Relaxed structures: R-3m RbPrSe2(10-11) on R-3m KDyS2(10-14)

4 cells of RbPrSe2(10-11) on 4 of KDyS2(10-14), with [01-1-1] along [1-210]; the film is strained by +2.4% and −3.6% in the plane and +0.4% along its normal. The learned potential PET-MAD placed the film on the substrate, for up to three pairs of terminations. DFT then relaxed up to 6 Å on each side of the interface, with the rest of the substrate held and the rest of the film rigid, and the same atoms of each slab alone.

The interface (28 Dy, 28 K, 20 Pr, 20 Rb, 56 S and 40 Se atoms), relaxed in r2SCAN+rVV10:
192
Lattice="-8.0367 0 0 -4.0184 -17.2559 0 0 0 51.84" pbc="T T F"
K -8.031 -11.287 6.517
K -4.013 -11.287 6.517
S -10.043 -8.803 6.512
S -6.025 -8.803 6.512
K -8.031 -2.659 6.517
K -4.013 -2.659 6.517
S -6.025 -0.175 6.512
S -2.007 -0.175 6.512
Dy -8.037 -15.692 6.896
Dy -4.018 -15.692 6.896
S -10.044 -13.774 6.864
S -6.026 -13.774 6.864
Dy -8.037 -7.064 6.896
Dy -4.018 -7.064 6.896
S -6.026 -5.146 6.864
S -2.008 -5.146 6.864
S -8.036 -15.571 9.541
S -4.018 -15.571 9.541
S -8.036 -6.943 9.541
S -4.018 -6.943 9.541
Dy -10.046 -13.654 9.613
Dy -6.028 -13.654 9.613
K -10.044 -9.403 9.614
K -6.026 -9.403 9.614
Dy -6.028 -5.026 9.613
Dy -2.01 -5.026 9.613
K -6.026 -0.775 9.614
K -2.007 -0.775 9.614
S -8.037 -11.804 9.792
S -4.019 -11.804 9.792
S -8.037 -3.176 9.792
S -4.019 -3.176 9.792
S -10.046 -13.674 12.39
S -6.028 -13.674 12.39
S -6.028 -5.046 12.39
S -2.009 -5.046 12.39
K -8.037 -16.114 12.571
K -4.018 -16.114 12.571
Dy -8.037 -11.8 12.571
Dy -4.018 -11.8 12.571
K -8.037 -7.486 12.571
K -4.018 -7.486 12.571
Dy -8.037 -3.172 12.571
Dy -4.018 -3.172 12.571
S -10.046 -9.927 12.751
S -6.028 -9.927 12.751
S -6.028 -1.299 12.751
S -2.009 -1.299 12.751
S -8.037 -11.802 15.324
S -4.018 -11.802 15.324
S -8.037 -3.174 15.324
S -4.018 -3.174 15.324
K -10.046 -14.243 15.505
K -6.028 -14.243 15.505
Dy -10.046 -9.928 15.505
Dy -6.028 -9.928 15.505
K -6.028 -5.615 15.505
K -2.009 -5.615 15.505
Dy -6.028 -1.301 15.505
Dy -2.009 -1.301 15.505
S -8.037 -16.683 15.685
S -4.018 -16.683 15.685
S -8.037 -8.055 15.685
S -4.018 -8.055 15.685
S -10.046 -9.931 18.258
S -6.028 -9.931 18.258
S -6.028 -1.303 18.258
S -2.009 -1.303 18.258
Dy -8.037 -16.685 18.439
Dy -4.018 -16.685 18.439
K -8.037 -12.371 18.439
K -4.018 -12.371 18.439
Dy -8.037 -8.057 18.439
Dy -4.018 -8.057 18.439
K -8.037 -3.743 18.439
K -4.018 -3.743 18.439
S -10.046 -14.811 18.619
S -6.028 -14.811 18.619
S -6.028 -6.184 18.619
S -2.009 -6.184 18.619
S -8.01 -16.688 21.199
S -3.996 -16.686 21.21
S -4.052 -8.066 21.227
S -8.046 -8.045 21.207
K -6.008 -1.852 21.267
Dy -9.986 -14.822 21.36
Dy -6.012 -14.832 21.409
S -3.994 -12.915 21.44
K -10.003 -10.472 21.413
Dy -6.03 -6.186 21.359
Dy -2.067 -6.219 21.408
S -8.12 -4.27 21.391
K -2.046 -1.825 21.394
K -6.038 -10.464 21.464
S -7.972 -12.941 21.61
S -4.023 -4.304 21.59
Dy -3.917 -12.855 24.033
Dy -8.066 -4.132 23.96
S -9.998 -14.778 24.065
S -6.21 -6.093 24.057
S -5.886 -14.801 24.186
S -2.042 -6.115 24.158
S -6.117 -2.397 24.207
Dy -7.937 -12.883 24.432
Dy -4.187 -4.266 24.39
K -3.988 -0.02 24.365
S -10.001 -11.129 24.513
K -8.003 -8.704 24.493
K -8.024 -0.043 24.527
K -4.067 -8.565 24.59
S -5.836 -11.151 24.783
S -2.033 -2.636 25.172
Rb -8.138 -5.767 26.838
Rb -10.474 -14.906 27.065
Se -5.082 -4.373 27.147
Se -7.743 -13.011 27.323
Se -6.404 -8.386 27.352
Se -4.433 -0.026 27.473
Pr -5.566 -11.041 28.031
Pr -3.052 -2.457 28.057
Pr -6.487 -15.398 28.436
Pr -4.287 -6.801 28.537
Se -4.27 -13.545 29.212
Se -3.159 -9.437 29.158
Se -0.959 -0.616 29.168
Se -1.963 -5.075 29.352
Rb -7.122 -3.446 29.915
Rb -9.371 -12.15 30.068
Rb -8.298 -8.017 30.139
Rb -10.213 -16.673 30.275
Se -6.436 -10.772 30.949
Se -4.274 -2.171 30.936
Se -7.455 -15.078 31.102
Se -5.442 -6.43 31.094
Pr -5.206 -13.308 32.005
Pr -4.185 -9.075 31.99
Pr -3.144 -4.69 32.03
Pr -2.137 -0.438 31.99
Se -3.964 -15.921 32.998
Se -2.959 -11.607 32.998
Se -1.955 -7.293 32.998
Se -0.95 -2.979 32.998
Rb -9.169 -14.459 33.878
Rb -8.164 -10.145 33.878
Rb -7.16 -5.831 33.878
Rb -6.155 -1.517 33.878
Se -6.332 -12.996 34.756
Se -5.327 -8.682 34.756
Se -4.323 -4.369 34.756
Se -3.318 -0.054 34.756
Pr -5.121 -15.616 35.758
Pr -4.116 -11.302 35.758
Pr -3.112 -6.988 35.758
Pr -2.107 -2.674 35.758
Se -10.937 -13.925 36.758
Se -9.933 -9.611 36.758
Se -8.928 -5.297 36.758
Se -7.924 -0.983 36.758
Rb -9.111 -16.776 37.638
Rb -8.106 -12.463 37.638
Rb -7.101 -8.149 37.638
Rb -6.097 -3.835 37.638
Se -6.273 -15.314 38.516
Se -5.269 -11 38.516
Se -4.264 -6.686 38.516
Se -3.26 -2.372 38.516
Pr -4.058 -13.62 39.519
Pr -3.053 -9.306 39.519
Pr -2.049 -4.992 39.519
Pr -1.044 -0.678 39.519
Se -10.808 -16.192 40.476
Se -9.795 -11.9 40.46
Se -8.799 -7.565 40.476
Se -7.786 -3.272 40.46
Rb -6.919 -10.411 41.489
Rb -4.91 -1.783 41.489
Rb -7.951 -14.803 41.564
Rb -5.942 -6.175 41.564
Se -4.039 -8.988 42.323
Se -2.03 -0.36 42.323
Se -5.106 -13.314 42.36
Se -3.097 -4.686 42.36
Pr -11.736 -15.97 43.231
Pr -2.755 -11.595 43.168
Pr -9.727 -7.343 43.231
Pr -0.745 -2.967 43.168
Se -8.768 -9.854 44.307
Se -6.759 -1.226 44.307
Se -9.864 -14.062 44.385
Se -7.854 -5.434 44.385
Rb -7.051 -12.547 45.266
Rb -5.042 -3.919 45.266

The strained slab of R-3m RbPrSe2(10-11) alone (20 Pr, 20 Rb and 40 Se atoms), relaxed in r2SCAN+rVV10:
80
Lattice="-8.0367 0 0 -4.0184 -17.2559 0 0 0 33.6" pbc="T T F"
Rb -10.145 -14.424 7.311
Rb -8.137 -5.799 7.31
Se -7.344 -12.908 8.22
Se -5.338 -4.28 8.221
Se -8.434 -17.12 8.293
Se -6.424 -8.493 8.292
Pr -5.496 -10.995 9.408
Pr -3.489 -2.366 9.408
Pr -6.45 -15.367 9.476
Pr -4.442 -6.738 9.476
Se -4.073 -13.656 10.214
Se -2.065 -5.028 10.213
Se -3.138 -9.35 10.271
Se -1.13 -0.723 10.271
Rb -9.288 -12.134 10.999
Rb -7.28 -3.508 11.001
Rb -10.315 -16.545 11.092
Rb -8.305 -7.915 11.091
Se -7.44 -15.062 12.141
Se -6.431 -10.774 12.118
Se -5.431 -6.434 12.141
Se -4.423 -2.147 12.118
Pr -5.131 -13.357 13.05
Pr -4.145 -9.047 13.057
Pr -3.122 -4.729 13.05
Pr -2.136 -0.419 13.057
Se -3.941 -15.933 14.054
Se -2.937 -11.619 14.054
Se -1.932 -7.305 14.054
Se -0.928 -2.991 14.054
Rb -9.147 -14.47 14.934
Rb -8.142 -10.156 14.934
Rb -7.138 -5.842 14.934
Rb -6.133 -1.528 14.934
Se -6.31 -13.008 15.812
Se -5.305 -8.694 15.812
Se -4.3 -4.38 15.812
Se -3.296 -0.066 15.812
Pr -5.099 -15.628 16.814
Pr -4.094 -11.314 16.814
Pr -3.09 -7 16.814
Pr -2.085 -2.686 16.814
Se -10.915 -13.936 17.814
Se -9.91 -9.622 17.814
Se -8.906 -5.309 17.814
Se -7.901 -0.995 17.814
Rb -9.088 -16.788 18.694
Rb -8.084 -12.474 18.694
Rb -7.079 -8.16 18.694
Rb -6.074 -3.846 18.694
Se -6.251 -15.325 19.572
Se -5.247 -11.011 19.572
Se -4.242 -6.697 19.572
Se -3.237 -2.384 19.572
Pr -4.035 -13.631 20.575
Pr -3.031 -9.317 20.575
Pr -2.026 -5.003 20.575
Pr -1.022 -0.689 20.575
Se -10.785 -16.204 21.532
Se -9.773 -11.912 21.516
Se -8.776 -7.576 21.532
Se -7.764 -3.284 21.516
Rb -6.897 -10.422 22.545
Rb -4.888 -1.794 22.545
Rb -7.929 -14.814 22.62
Rb -5.92 -6.186 22.62
Se -5.084 -13.325 23.416
Se -4.017 -9 23.379
Se -3.074 -4.697 23.416
Se -2.007 -0.372 23.379
Pr -2.732 -11.606 24.224
Pr -0.723 -2.978 24.224
Pr -11.714 -15.982 24.288
Pr -9.704 -7.354 24.288
Se -9.841 -14.073 25.441
Se -8.746 -9.865 25.364
Se -7.832 -5.445 25.441
Se -6.737 -1.237 25.364
Rb -7.029 -12.558 26.322
Rb -5.02 -3.93 26.322
